Relaxed structures: amorphous Y38Al34Hf28 oxynitride with 44% N

A learned potential made each cell by melting and quenching, and DFT then relaxed it at 0 K.

A cell of the glass, with its volume free (Al15Hf12N26O33Y17), relaxed in r2SCAN+rVV10:
103
Lattice="11.1471 0 0 0 11.1471 0 0 0 11.1471" pbc="T T T"
Al 3.044 4.475 0.04
N 7.933 7.591 0.239
N 10.528 9.583 0.311
O 4.77 4.956 0.567
Y 1.317 2.059 0.731
Hf 8.57 5.807 0.677
O 7.42 0.152 0.835
O 10.326 2.399 1.026
N 4.086 7.958 1.33
O 10.407 6.409 1.6
O 5.11 2.306 1.744
Hf 6.289 4.008 1.734
Y 6.353 8.496 1.692
Hf 2.958 9.636 1.721
N 2.443 3.911 1.803
O 4.934 10.516 1.759
O 1.259 8.381 1.89
O 2.147 0.525 2.005
Hf 10.221 8.52 1.99
Y 3.635 6.147 2.428
Al 9.419 1.975 2.51
N 7.477 5.55 2.574
Y 6.481 0.802 2.667
N 7.75 2.787 2.671
Al 3.809 3.033 2.721
O 8.388 8.998 2.854
Y 0.547 4.802 2.989
O 9.067 0.444 3.24
N 4.814 4.46 3.511
O 10.295 3.113 3.64
O 5.383 7.302 3.57
Al 1.49 8.305 3.698
Al 2.364 0.474 3.77
Al 6.116 5.755 3.895
N 1.898 6.525 3.868
N 2.718 9.738 3.92
O 3.434 1.898 4.047
Hf 8.494 4.283 4.004
N 10.888 8.678 4.172
Al 8.409 10.261 4.161
O 10 5.648 4.259
O 0.848 0.825 4.613
N 6.519 10.532 4.558
Y 4.778 9.038 4.802
O 1.464 4.115 5.059
Al 10.15 7.212 5.116
N 7.04 5.039 5.276
Al 1.598 5.822 5.506
Hf 0.051 10.351 5.544
Y 3.89 3.584 5.634
Y 11.126 2.648 5.687
N 9.154 10.363 5.899
Al 5.852 0.374 5.998
O 8.747 2.845 6.146
O 5.546 2.11 6.198
N 8.764 7.523 6.21
Al 7.342 6.436 6.416
O 0.205 6.632 6.373
N 5.978 7.762 6.429
O 4.344 10.661 6.401
N 1.385 9.5 6.812
N 2.73 6.034 6.889
Hf 7.631 9.163 6.86
Hf 6.978 3.801 7.002
O 11.118 0.807 7.096
O 2.62 2.533 7.286
Y 8.841 0.968 7.384
Al 3.064 10.068 7.446
O 6.882 11.121 7.377
N 4.957 4.55 7.531
Hf 4.645 6.714 7.565
Hf 1.613 7.702 7.62
O 0.262 3.229 7.959
N 7.674 5.417 8.006
Al 1.274 1.521 8.137
Y 9.476 6.823 8.322
N 3.446 8.409 8.28
O 2.595 0.284 8.432
Y 4.52 1.811 8.406
Y 2.229 4.361 8.458
O 6.608 2.769 8.746
N 8.187 8.659 8.737
O 0.388 7.703 9.192
N 5.503 6.707 9.453
O 8.923 1.043 9.575
Hf 5.774 4.698 9.682
O 3.876 3.551 9.816
Al 6.876 7.902 9.836
O 0.753 1.292 9.872
Y 10.382 3.279 9.935
Y 1.037 10.157 9.94
O 5.234 0.945 10.223
O 9.878 5.49 10.191
Hf 4.033 8.027 10.408
N 1.196 4.158 10.536
O 2.796 6.223 10.47
Y 7.202 1.861 10.648
N 5.838 9.179 10.601
Y 8.582 10.084 10.592
N 3.039 9.946 10.824
Y 0.633 6.41 10.943
N 7.342 4.191 11.074
Al 4.871 10.641 11.065

A cell of the glass, with its volume free (Al15Hf12N25O33Y16), relaxed in r2SCAN+rVV10:
101
Lattice="10.9674 0 0 0 10.9674 0 0 0 10.9674" pbc="T T T"
N 2.153 1.703 0.072
Y 8.31 4.376 0.103
Y 9.25 10.579 0.121
O 7.192 0.524 0.235
O 9.661 2.635 0.24
N 3.422 7.593 0.159
Y 3.996 3.125 0.262
O 4.849 5.268 0.319
Y 10.476 7.236 0.301
Hf 0.73 3.193 0.361
O 2.104 4.77 0.462
Al 1.432 10.958 0.468
Al 6.649 1.997 1.176
Hf 3.37 5.965 1.437
O 5.155 9.718 1.448
N 10.875 0.396 1.504
N 9.063 5.929 1.648
Al 3.621 8.813 1.642
O 9.359 8.793 1.56
Y 7.471 7.717 1.81
O 2.332 10.055 1.778
N 4.947 1.781 1.893
N 7.572 3.336 2.231
O 0.786 7.258 2.163
N 0.473 3.664 2.426
Y 9.617 2.037 2.537
Al 5.331 0.116 2.623
O 3.554 4.164 2.602
Y 10.958 9.552 2.922
O 7.08 0.272 2.956
Y 2.576 1.21 2.99
Al 8.016 5.044 2.951
Hf 10.769 5.53 3.026
N 3.662 7.47 2.957
O 6.447 5.902 3.073
Y 5.528 3.585 3.591
Al 2.032 4.081 3.597
Al 1.923 7.322 3.615
O 6.951 8.462 3.776
N 4.067 10.777 3.972
Al 7.585 10.127 4.212
N 9.198 5.499 4.347
N 1.505 5.688 4.262
O 9.937 2.628 4.544
Hf 5.218 7.091 4.457
N 9.375 9.807 4.467
O 1.041 0.265 4.552
N 2.276 2.718 4.74
N 1.144 8.509 4.731
N 5.31 2.188 5.339
Hf 2.572 9.893 5.318
Al 5.082 0.407 5.427
N 4.956 5.285 5.392
Y 8.671 7.665 5.396
Al 9.279 4.027 5.453
O 7.545 3.845 5.723
O 3.816 8.17 5.709
Hf 0.542 2.166 5.778
Al 10.677 10.132 5.802
N 6.674 10.481 5.809
O 6.513 7.428 6.074
Al 6.686 2.488 6.447
Y 3.728 3.56 6.372
O 10.109 0.767 6.555
Y 1.906 6.999 6.592
O 3.946 10.808 6.72
N 10.447 3.753 6.83
Hf 6.508 5.484 6.855
N 1.292 9.984 7.036
N 9.387 9.004 7.093
O 2.215 5.019 7.231
O 8.508 6.147 7.163
Hf 8.128 10.719 7.205
Y 5.107 8.881 7.424
O 1.851 2.284 7.582
O 5.799 3.632 7.675
N 7.556 1.632 7.844
Hf 10.134 5.307 8.247
O 0.261 7.071 8.16
O 3.193 7.584 8.421
Y 2.57 0.321 8.473
Y 9.805 2.211 8.514
Al 1.842 3.863 8.5
Hf 10.924 9.253 8.493
N 5.861 6.499 8.55
O 6.976 9.717 8.607
Al 6.877 2.941 8.909
O 8.353 3.928 8.918
Y 7.969 7.682 8.861
O 9.938 0.108 9.086
O 3.521 4.047 9.159
N 4.275 9.983 9.399
N 0.308 4.02 9.466
Hf 4.18 6.047 9.466
Al 2.958 8.736 9.804
O 9.175 6.108 9.902
O 9.606 8.684 9.978
N 1.437 9.773 9.99
Hf 5.964 9.996 10.469
O 6.343 2.959 10.581
O 6.878 8.273 10.804

A cell of the glass, with its volume free (Al14Hf13N26O32Y16), relaxed in r2SCAN+rVV10:
101
Lattice="10.9787 0 0 0 10.9787 0 0 0 10.9787" pbc="T T T"
N 9.497 2.011 0.084
O 1.75 3.108 0.309
O 8.323 7.791 0.52
N 2.31 8.273 0.454
O 9.632 4.77 0.681
N 3.463 5.697 0.82
Y 3.265 10.292 0.82
N 7.814 10.841 0.76
Hf 10.221 7.047 1.001
Al 6.102 10.2 0.958
O 6.73 2.739 1.123
Y 0.597 1.408 1.319
Al 5.094 2.059 1.325
N 10.648 9.016 1.383
Hf 8.357 1.686 1.681
O 0.798 5.83 1.712
Hf 7.045 6.567 1.671
Hf 2.638 4.132 1.834
Hf 8.632 9.36 1.943
N 5.03 0.33 2.001
N 6.533 8.679 2.044
Hf 2.427 7.133 2.188
O 4.049 2.889 2.53
O 1.941 0.119 2.632
O 9.809 0.484 2.689
Hf 9.944 4.548 2.718
N 8.905 6.418 2.665
O 0.791 3.311 2.763
N 8.718 3.019 3.309
O 6.281 5.525 3.313
N 3.994 7.961 3.335
O 2.769 5.224 3.607
Al 5.582 8.863 3.556
Y 0.269 9.762 3.573
Y 3.873 0.927 3.932
O 9.086 9.155 3.897
N 1.35 7.82 4.162
Y 6.835 3.567 4.393
Y 4.589 6.027 4.499
O 10.538 5.26 4.619
Y 9.232 1.123 4.818
Y 8.438 7.083 4.823
O 5.015 10.101 4.755
Y 1.401 3.866 4.85
O 6.529 8.187 4.995
Hf 3.028 8.652 5.032
O 5.412 2.025 5.13
Al 0.385 6.725 5.307
O 10.864 10.826 5.547
N 2.666 2.207 5.574
O 10.918 2.433 5.7
O 2.491 10.481 5.712
O 7.803 5.069 5.862
Al 6.371 9.765 5.932
Al 1.241 1.005 6.037
O 7.912 2.52 6.081
O 5.067 4.597 6.186
N 7.856 10.765 6.302
N 3.792 7.323 6.353
O 1.345 5.668 6.451
N 10.094 7.474 6.457
Hf 4.266 2.584 6.7
Y 9.553 3.894 6.79
Al 6.553 5.027 7.132
Y 9.663 9.637 7.276
Al 7.794 1.304 7.395
O 5.458 9.366 7.502
O 6.638 6.702 7.611
Hf 3.027 5.676 7.704
Al 5.122 7.584 7.667
O 1.278 0.755 7.781
O 9.357 1.973 8.022
Y 2.946 10.193 7.992
N 4.075 1.161 8.179
Hf 0.331 7.073 8.205
O 3.46 3.808 8.274
N 1.189 8.841 8.394
O 6.545 3.933 8.494
O 7.877 8.976 8.739
Al 10.842 1.306 8.765
O 9.433 4.927 8.774
O 0.718 2.866 8.945
Al 6.469 9.962 8.933
N 7.056 0.835 9.032
N 4.271 6.729 9.055
N 1.737 5.917 9.233
Y 8.12 6.954 9.422
N 10.075 10.692 9.374
Hf 2.583 2.081 9.517
Al 5.275 1.088 9.602
N 10.392 7.398 9.949
Al 8.606 0.474 10.156
Y 8.069 3.728 10.2
Y 0.292 4.516 10.227
Y 4.983 4.709 10.166
Hf 0.461 9.393 10.275
N 5.18 10.214 10.277
Al 2.934 6.876 10.36
N 1.777 0.319 10.469
N 4.405 2.373 10.635
N 6.883 5.563 10.888

A cell of the glass, with its volume free (Al15Hf12N26O33Y17), relaxed in r2SCAN+rVV10:
103
Lattice="11.0165 0 0 0 11.0165 0 0 0 11.0165" pbc="T T T"
N 6.163 10.85 0.031
N 2.648 2.278 0.063
Al 4.746 7.002 0.102
Y 6.636 4.796 0.222
O 0.757 4.327 0.278
O 10.149 6.856 0.294
Al 7.672 2.096 0.426
O 8.515 3.67 0.411
O 6.53 7.042 0.436
Hf 10.694 8.916 0.537
N 10.891 0.267 0.752
Al 1.628 0.788 1.053
Y 4.494 1.228 1.077
Al 1.965 3.463 1.283
Y 1.848 6.419 1.271
N 1.664 8.7 1.317
N 3.33 4.716 1.362
Y 9.961 4.957 1.458
Al 6.815 10.679 1.739
O 4.398 7.251 1.826
O 7.841 1.11 1.899
O 7.359 9.069 2.03
O 10.069 8.917 2.315
O 2.558 0.116 2.51
N 1.09 2.434 2.621
O 6.263 5.033 2.604
Hf 6.667 7.183 2.594
Y 9.935 1.331 2.695
O 5.379 10.883 2.738
Y 3.99 9.114 2.851
N 0.525 5.603 3.018
O 9.369 3.508 3.078
Hf 4.337 4.482 3.055
N 4.236 2.456 3.187
N 8.509 6.574 3.194
Y 0.862 9.554 3.464
Al 10.175 6.511 3.93
Hf 2.504 1.692 4.014
Y 8.714 9.133 4.073
O 10.12 10.778 4.104
Hf 0.076 3.738 4.339
Y 7.885 4.593 4.305
N 5.78 7.91 4.286
N 2.859 8.313 4.604
Y 5.66 1.046 4.655
O 10.881 7.969 4.653
N 3.592 5.423 4.798
O 7.353 10.696 5.041
O 6.976 2.756 5.144
Al 4.389 7.045 5.117
O 1.748 11.001 5.156
O 10.09 2.135 5.28
N 10.136 5.282 5.349
Y 1.515 6.653 5.35
N 1.615 2.992 5.459
O 3.976 1.886 5.866
O 8.488 8.512 6.182
N 4.626 10.328 6.245
Y 8.493 1.064 6.302
Hf 2.774 9.599 6.297
O 7.152 5.158 6.43
Y 6.295 8.918 6.433
Y 3.376 3.886 6.489
Y 0.693 1.314 6.731
Al 6.745 3.29 6.872
O 4.836 7.005 6.929
O 6.339 1.478 7.231
Al 4.261 0.826 7.257
Y 9.226 5.571 7.305
N 2.112 7.831 7.313
O 8.43 3.117 7.506
O 9.975 10.848 7.65
O 2.475 0.158 7.743
O 5.301 3.953 7.737
Hf 9 9.009 8
Hf 6.144 5.893 8.144
N 10.211 7.407 8.348
O 7.26 7.605 8.396
O 7.146 10.187 8.381
N 2.53 4.369 8.649
Al 0.853 8.123 8.591
Hf 3.099 6.602 8.817
N 4.286 1.518 8.968
N 0.721 1.793 9.076
N 10.337 4.534 9.071
O 7.61 4.904 9.22
Hf 6.37 0.965 9.299
Al 8.8 3.474 9.272
Al 2.497 1.015 9.45
Al 0.921 3.664 9.487
Al 10.72 6.212 9.743
O 0.887 9.529 9.671
Hf 10.248 0.506 9.795
N 8.468 1.624 9.814
Hf 4.065 3.498 9.799
N 4.872 5.579 9.854
N 1.44 6.846 9.9
N 3.912 8.184 10.055
O 9.18 9.552 10.135
Y 7.001 8.922 10.337
Al 2.454 9.138 10.679
N 5.933 2.676 10.897
O 2.772 10.872 10.856

A cell of the glass, with its volume free (Al15Hf12N26O33Y17), relaxed in r2SCAN+rVV10:
103
Lattice="11.0435 0 0 0 11.0435 0 0 0 11.0435" pbc="T T T"
N 0.117 4.476 0.012
Y 8.383 7.804 0.145
O 3.354 4.207 0.293
Al 1.827 5.318 0.282
Al 9.619 5.192 0.521
Al 8.483 2.327 0.571
Y 6.211 4.405 0.67
N 1.682 7.203 0.794
Al 3.364 7.947 0.762
N 2.865 9.889 0.804
Hf 3.451 2.277 1.043
O 5.338 0.684 1.099
N 5.533 9.169 1.102
O 10.969 9.75 1.057
N 1.41 2.129 1.216
O 8.523 3.974 1.297
Hf 7.092 10.634 1.581
O 7.01 6.212 1.739
N 9.89 6.63 1.709
O 4.313 6.801 1.82
O 8.326 1.177 1.886
Al 4.279 10.361 2.016
N 1.704 5.017 2.176
Al 0.656 6.487 2.237
O 7.948 8.849 2.186
Y 1.192 0.173 2.254
O 4.918 3.281 2.273
Hf 5.998 7.745 2.519
O 3.348 0.749 2.694
Y 3.627 5.073 3
Hf 0.793 3.392 3.063
Y 9.926 8.692 3.167
Y 8.665 5.397 3.367
O 4.152 9.136 3.48
N 6.361 10.958 3.519
O 0.727 7.51 3.708
N 10.735 1.787 3.8
Y 8.072 1.445 4.079
O 2.55 3.172 4.099
Y 4.547 1.891 4.157
N 10.745 4.805 4.206
O 0.712 10.191 4.24
N 6.295 7.655 4.572
N 9.211 7.273 4.678
N 8.081 3.652 4.752
O 2.938 6.252 4.819
Y 2.251 8.607 4.781
Hf 5.659 9.757 4.975
Al 10.936 0.52 5.068
O 4.933 4.217 5.175
O 9.212 0.022 5.339
Hf 10.941 6.474 5.537
O 6.211 1.842 5.614
O 4.205 10.986 5.661
Y 4.874 6.396 5.756
Y 10.053 3.367 5.879
Y 2.617 4.202 6.062
Hf 7.829 7.647 6.121
Hf 6.717 3.744 6.23
N 1.094 7.903 6.605
N 6.975 9.466 6.581
O 0.611 4.769 6.736
N 10.997 1.305 6.795
Al 9.314 0.418 7.101
N 6.788 6.019 7.134
O 2.91 2.273 7.301
O 4.462 7.918 7.28
Y 5.045 1.004 7.39
N 9.604 6.716 7.433
O 3.796 5.393 7.546
N 8.507 3.802 7.757
N 7.751 0.943 8.008
Al 1.295 1.718 8.002
O 5.768 2.987 8.041
Hf 10.74 8.395 8.133
N 9.534 9.957 8.136
Al 8.312 5.571 8.22
Y 2.612 7.393 8.27
Hf 7.405 9.998 8.507
Hf 5.559 6.746 8.684
Al 7.467 2.591 8.751
Y 11.029 5.016 8.869
O 1.061 3.105 9.063
Y 3.7 3.839 9.162
N 1.454 9.084 9.346
N 5.273 10.619 9.355
O 1.209 0.669 9.48
O 1.992 5.676 9.497
N 6.825 8.086 9.497
O 5.476 5.171 9.868
O 8.707 5.677 10.038
Hf 2.845 10.598 9.962
O 4.093 7.902 10.09
O 10.279 8.03 10.121
N 3.775 1.689 10.17
Y 10.195 10.802 10.199
Al 5.473 9.046 10.338
Al 5.54 1.145 10.437
N 6.957 2.408 10.556
O 9.931 1.875 10.71
Al 0.485 2.701 10.754
O 8.107 10.193 10.764
Al 0.746 8.486 11.002

A cell of the glass, with its volume free (Al15Hf12N26O33Y17), relaxed in r2SCAN+rVV10:
103
Lattice="11.1673 0 0 0 11.1673 0 0 0 11.1673" pbc="T T T"
Al 6.555 6.517 0.029
Hf 4.508 8.516 0.049
Al 3.3 5.487 0.141
N 7.528 3.622 0.207
N 8.434 6.536 0.362
N 11.103 8.266 0.642
Al 10.213 6.694 0.874
O 5.632 10.077 0.896
N 7.49 1.125 0.978
N 2.231 2.16 1.006
Al 6.321 2.685 1.215
N 10.902 0.441 1.313
O 8.393 9.548 1.362
N 6.055 7.202 1.732
Al 7.037 10.66 1.744
Al 0.707 1.948 1.919
N 3.108 5.276 1.947
Y 1.873 7.425 1.921
O 3.385 8.966 1.864
Hf 10.37 9.784 2.15
O 10.553 3.088 2.167
Hf 9.165 1.554 2.368
Hf 5.037 5.581 2.501
Hf 3.455 2.948 2.56
N 5.501 3.544 2.58
O 10.045 6.226 2.552
Hf 8.041 7.048 2.818
O 4.156 1.125 3.049
Y 2.496 10.789 2.971
O 0.855 9.161 3.246
Y 5.137 8.76 3.28
N 6.503 10.695 3.487
O 1.283 1.518 3.57
N 9.498 11.134 3.638
O 9.34 8.508 3.673
Y 9.846 4.496 3.923
N 8.625 2.611 3.961
N 7.538 5.495 4.01
N 4.544 6.596 4.32
Al 5.053 0.334 4.389
O 6.957 8.072 4.397
N 3.102 3.525 4.529
Hf 8.033 9.96 4.541
Y 6.652 3.263 4.577
N 3.827 10.08 4.56
Al 1.594 2.577 4.939
Al 6.265 6.372 5.135
Al 3.827 5.105 5.209
Y 11.034 8.413 5.171
O 0.228 3.6 5.31
Y 9.69 1.454 5.564
O 10.199 6.277 5.615
N 5.633 1.481 5.732
O 1.66 7.422 5.689
O 5.442 4.606 5.815
O 1.973 1.497 6.32
Y 3.409 8.698 6.253
N 8.22 11.019 6.292
O 10.998 10.295 6.466
Y 0.832 5.52 6.57
Y 4 2.62 6.687
O 2.937 5.022 6.737
O 8.916 3.312 6.794
O 6.715 6.782 6.782
O 5.531 9.889 7.028
Y 8.638 5.892 7.158
Al 1.01 0.307 7.273
Hf 6.536 0.488 7.36
O 2.183 10.008 7.641
O 10.732 1.37 7.725
O 4.413 7.704 7.904
Hf 9.273 10.018 7.851
N 8.808 8.073 7.958
Hf 6.417 8.389 8.068
Al 9.95 2.933 8.168
O 4.463 0.886 8.44
O 10.777 4.552 8.385
O 4.527 3.666 8.523
Y 3.738 5.803 8.612
O 1.144 6.675 8.613
Al 3.19 10.916 8.724
O 7.771 4.952 9.032
N 7.473 10.295 8.984
O 1.833 0.865 9.098
N 6.956 1.86 9.068
O 10.548 10.048 9.506
Hf 6.161 3.756 9.643
Al 0.766 5.229 9.618
Y 1.191 8.456 9.82
N 9.755 2.602 10.01
N 2.353 4.546 10.025
N 6.263 7.992 10.108
O 3.717 10.015 10.11
Y 3.087 2.517 10.166
Y 5.754 0.26 10.298
Y 11.137 0.852 10.28
Al 8.116 1.969 10.5
Hf 9.02 4.619 10.549
Y 8.512 8.719 10.474
N 5.136 5.344 10.768
O 10.903 5.446 11.015
N 2.815 7.3 10.955
O 5.095 2.327 11.106
